Relaxed point defects in ReRh (Pmma)

Each is one defect in a periodic cell, named by the atoms that it adds and removes. Nearby atoms may have rearranged, and its site needn't be the most stable one. Unless it was free, the lattice is the bulk crystal's, which may come from another functional.

One Re vacancy (Re31Rh32), relaxed in r2SCAN:
63
Lattice="-8.7263 -5.3945 0 8.7263 -5.3945 0 0 5.3945 9.5595" pbc="T T T"
Re -1.088 -9.44 0.741
Re -5.466 -6.756 0.731
Re -1.079 -6.731 0.731
Re 3.26 -6.731 0.731
Re -5.457 -4.046 0.741
Re -1.077 -4.046 0.723
Re 3.259 -4.046 0.723
Re -1.079 -1.361 0.731
Rh 1.091 -8.084 1.59
Rh -3.253 -5.391 1.579
Rh 1.091 -5.375 1.574
Rh 5.435 -5.391 1.579
Rh -3.253 -2.701 1.579
Rh 1.091 -2.716 1.574
Rh 5.435 -2.701 1.579
Rh 1.091 -0.007 1.59
Re -1.093 -8.096 3.188
Re -5.452 -5.391 3.188
Re -1.092 -5.394 3.191
Re 3.274 -5.394 3.191
Re -5.452 -2.701 3.188
Re -1.092 -2.698 3.191
Re 3.274 -2.698 3.191
Re -1.093 0.004 3.188
Rh 1.091 -6.754 4.029
Rh -3.273 -4.046 4.007
Rh 1.091 -4.046 4.003
Rh 5.455 -4.046 4.007
Rh -3.272 -1.349 4.007
Rh 1.091 -1.338 4.029
Rh 5.454 -1.349 4.007
Rh 1.091 1.349 4.002
Rh -1.103 -4.046 5.547
Rh 3.285 -4.046 5.547
Rh -1.093 -6.738 5.553
Rh -5.458 -4.046 5.561
Rh -1.093 -1.354 5.553
Rh 3.275 -1.354 5.553
Rh -5.451 -1.343 5.553
Rh -1.087 1.349 5.561
Re 1.091 -5.377 6.367
Re -3.272 -2.696 6.375
Re 1.091 -2.715 6.367
Re 5.454 -2.696 6.375
Re -3.273 -0.002 6.375
Re 1.091 -0.009 6.415
Re 5.454 -0.002 6.375
Re 1.091 2.706 6.415
Rh -1.089 -5.399 7.971
Rh -5.476 -2.718 7.98
Rh -1.089 -2.693 7.971
Rh 3.27 -2.693 7.971
Rh -5.456 -0.005 7.971
Rh -1.069 0.021 7.98
Rh 3.251 0.021 7.98
Rh -1.069 2.676 7.98
Re 1.091 -4.046 8.817
Re -3.272 -1.349 8.809
Re 1.091 -1.321 8.806
Re 5.454 -1.349 8.809
Re -3.269 1.349 8.811
Re 5.45 1.349 8.811
Re 1.091 4.018 8.806

One Rh vacancy (Re32Rh31), relaxed in r2SCAN:
63
Lattice="-8.7263 -5.3945 0 8.7263 -5.3945 0 0 5.3945 9.5595" pbc="T T T"
Re -1.077 -9.507 0.749
Re -5.468 -6.676 0.749
Re -1.085 -6.738 0.743
Re 3.266 -6.738 0.743
Re -5.468 -4.113 0.749
Re -1.085 -4.051 0.743
Re 3.266 -4.051 0.743
Re -1.077 -1.282 0.749
Rh 1.091 -8.123 1.577
Rh -3.244 -5.395 1.599
Rh 1.091 -5.395 1.594
Rh 5.426 -5.395 1.599
Rh -3.272 -2.697 1.593
Rh 1.091 -2.666 1.577
Rh 5.454 -2.697 1.593
Re -1.082 -8.102 3.182
Re -5.441 -5.395 3.173
Re -1.085 -5.395 3.201
Re 3.266 -5.395 3.201
Re -5.463 -2.708 3.182
Re -1.082 -2.687 3.182
Re 3.263 -2.687 3.182
Re -1.104 0 3.173
Rh 1.091 -6.75 4.008
Rh -3.279 -4.048 4.013
Rh 1.091 -4.039 4.008
Rh 5.461 -4.048 4.013
Rh -3.265 -1.347 4.013
Rh 1.091 -1.34 3.978
Rh 5.447 -1.347 4.013
Rh 1.091 1.34 3.978
Rh -1.093 -6.748 5.546
Rh -1.093 -4.041 5.546
Rh 3.274 -4.041 5.546
Rh -5.452 -1.353 5.546
Rh -5.46 -4.045 5.553
Rh -1.084 -1.35 5.553
Rh 3.266 -1.35 5.553
Rh -1.084 1.35 5.553
Re 1.091 -5.395 6.345
Re -3.272 -2.697 6.38
Re 1.091 -2.707 6.38
Re 5.454 -2.697 6.38
Re -3.268 0 6.367
Re 1.091 0 6.376
Re 5.45 0 6.367
Re 1.091 2.707 6.38
Rh -1.105 -5.395 7.954
Rh -5.461 -2.696 7.982
Rh -1.084 -2.699 7.982
Rh 3.265 -2.699 7.982
Rh -5.44 0 7.954
Rh -1.102 0 7.971
Rh 3.284 0 7.971
Rh -1.084 2.699 7.982
Re 1.091 -4.093 8.83
Re -3.282 -1.354 8.834
Re 5.464 -1.354 8.834
Re 1.091 -1.333 8.817
Re 1.091 1.333 8.817
Re -3.282 1.354 8.834
Re 5.464 1.354 8.834
Re 1.091 4.093 8.83
